Relaxed surfaces of La3Pd3Au2 (P-62m)

Miller indices refer to the conventional cell with roughly a = 7.3 Å, c = 4.1 Å. A slab's termination, or an adsorbate's site, needn't be the most stable one. Unless it was free, the lattice is the bulk crystal's, which may come from another functional.

A (0001) slab (4 Au, 6 La and 6 Pd atoms), relaxed in RPBE with the first 8 atoms held:
16
Lattice="7.4151 0 0 -3.7076 6.4217 0 0 0 21.8756" pbc="T T F"
La 4.908 0 9.899
La 1.254 2.171 9.899
La -2.454 4.251 9.899
Pd 1.686 0 11.977
Pd -0.843 1.46 11.977
Au 3.708 2.141 11.977
Au 0 4.281 11.977
Pd 2.865 4.962 11.977
Au 3.708 2.141 7.907
Au 0 4.281 7.907
Pd 1.649 0 8.023
Pd -0.825 1.428 8.023
Pd 2.883 4.993 8.023
La 4.881 0 13.841
La 1.267 2.195 13.841
La -2.44 4.227 13.841

A (0001) slab (4 Au, 6 La and 6 Pd atoms), relaxed in RPBE with the first 8 atoms held:
16
Lattice="7.4151 0 0 -3.7076 6.4217 0 0 0 21.8756" pbc="T T F"
Au 3.708 2.141 6.657
Au 0 4.281 6.657
Pd 1.649 0 6.773
Pd -0.825 1.428 6.773
Pd 2.883 4.993 6.773
La 4.908 0 8.649
La 1.254 2.171 8.649
La -2.454 4.251 8.649
Au 3.708 2.141 10.841
Au 0 4.281 10.841
Pd 1.706 0 10.981
Pd -0.853 1.478 10.981
Pd 2.854 4.944 10.981
La 4.837 0 12.72
La 1.289 2.233 12.72
La -2.419 4.189 12.72

A (0001) slab (4 Au, 6 La and 6 Pd atoms), relaxed in RPBE with the first 8 atoms held:
16
Lattice="7.4151 0 0 -3.7076 6.4217 0 0 0 21.8756" pbc="T T F"
La 4.881 0 6.784
La 1.267 2.195 6.784
La -2.44 4.227 6.784
Pd 1.686 0 8.649
Pd -0.843 1.46 8.649
Au 3.708 2.141 8.649
Au 0 4.281 8.649
Pd 2.865 4.962 8.649
La 4.881 0 10.892
La 1.267 2.194 10.892
La -2.441 4.227 10.892
Pd 1.654 0 12.73
Pd -0.827 1.432 12.73
Pd 2.881 4.989 12.73
Au 3.708 2.141 12.869
Au 0 4.281 12.869

A (0001) slab with H added as an adsorbate (4 Au, 1 H, 6 La and 6 Pd atoms), relaxed in RPBE with the first 8 atoms held:
17
Lattice="7.4151 0 0 -3.7076 6.4217 0 0 0 21.8756" pbc="T T F"
Au 3.708 2.141 6.657
Au 0 4.281 6.657
Pd 1.649 0 6.773
Pd -0.825 1.428 6.773
Pd 2.883 4.993 6.773
La 4.908 0 8.649
La 1.254 2.171 8.649
La -2.454 4.251 8.649
Pd 2.855 4.962 10.776
Au 3.73 2.103 10.858
Au -0.058 4.296 10.859
Pd 1.683 0.025 11.02
Pd -0.837 1.485 11.014
La 4.823 4.217 12.746
La 1.231 6.297 12.745
La 1.354 2.362 12.76
H 2.516 4.375 13.826

A (0001) slab with H added as an adsorbate (4 Au, 1 H, 6 La and 6 Pd atoms), relaxed in RPBE with the first 8 atoms held:
17
Lattice="7.4151 0 0 -3.7076 6.4217 0 0 0 21.8756" pbc="T T F"
Au 3.708 2.141 6.657
Au 0 4.281 6.657
Pd 1.649 0 6.773
Pd -0.825 1.428 6.773
Pd 2.883 4.993 6.773
La 4.908 0 8.649
La 1.254 2.171 8.649
La -2.454 4.251 8.649
Au -0.001 4.283 10.681
Au 3.706 2.143 10.899
Pd 1.703 0.011 11.034
Pd 6.554 1.475 11.032
Pd 2.863 4.945 11.04
La 1.222 2.372 12.755
La -2.267 4.179 12.756
La 1.042 6.299 12.756
H 0.001 4.284 13.886

A (0001) slab with CO added as an adsorbate (4 Au, 1 C, 6 La, 1 O and 6 Pd atoms), relaxed in RPBE with the first 8 atoms held:
18
Lattice="7.4151 0 0 -3.7076 6.4217 0 0 0 21.8756" pbc="T T F"
Au 3.708 2.141 6.657
Au 0 4.281 6.657
Pd 1.649 0 6.773
Pd -0.825 1.428 6.773
Pd 2.883 4.993 6.773
La 4.908 0 8.649
La 1.254 2.171 8.649
La -2.454 4.251 8.649
Pd -0.876 1.517 10.705
Au 3.628 2.139 10.814
Au 0.041 4.35 10.814
Pd 2.876 4.955 10.902
Pd -2.021 6.408 10.902
La 5.043 0.134 12.826
La 1.07 2.121 12.826
La -2.299 3.982 12.861
C -1.243 2.154 13.835
O -0.594 1.029 14.248

A (0001) slab with CO added as an adsorbate (4 Au, 1 C, 6 La, 1 O and 6 Pd atoms), relaxed in RPBE with the first 8 atoms held:
18
Lattice="7.4151 0 0 -3.7076 6.4217 0 0 0 21.8756" pbc="T T F"
Au 3.708 2.141 6.657
Au 0 4.281 6.657
Pd 1.649 0 6.773
Pd -0.825 1.428 6.773
Pd 2.883 4.993 6.773
La 4.908 0 8.649
La 1.254 2.171 8.649
La -2.454 4.251 8.649
Au -0.019 4.293 10.675
Pd 6.565 1.453 10.861
Au 3.696 2.136 10.855
Pd 2.866 4.952 10.89
Pd -2.048 6.42 10.871
La 1.169 2.441 12.834
La -2.248 4.211 12.819
La 1.046 6.284 12.816
C 0.06 4.216 13.85
O -0.658 5.313 14.261

A (0001) slab with CO added as an adsorbate (4 Au, 1 C, 6 La, 1 O and 6 Pd atoms), relaxed in RPBE with the first 8 atoms held:
18
Lattice="7.4151 0 0 -3.7076 6.4217 0 0 0 21.8756" pbc="T T F"
Au 3.708 2.141 6.657
Au 0 4.281 6.657
Pd 1.649 0 6.773
Pd -0.825 1.428 6.773
Pd 2.883 4.993 6.773
La 4.908 0 8.649
La 1.254 2.171 8.649
La -2.454 4.251 8.649
Pd 2.82 4.938 10.695
Au 3.75 2.086 10.81
Au -0.067 4.306 10.828
Pd 1.678 0.007 10.886
Pd -0.818 1.487 10.912
La 1.385 2.401 12.832
La 1.311 6.3 12.838
La 4.687 4.302 12.858
C 2.591 4.367 13.875
O 1.274 4.35 14.258
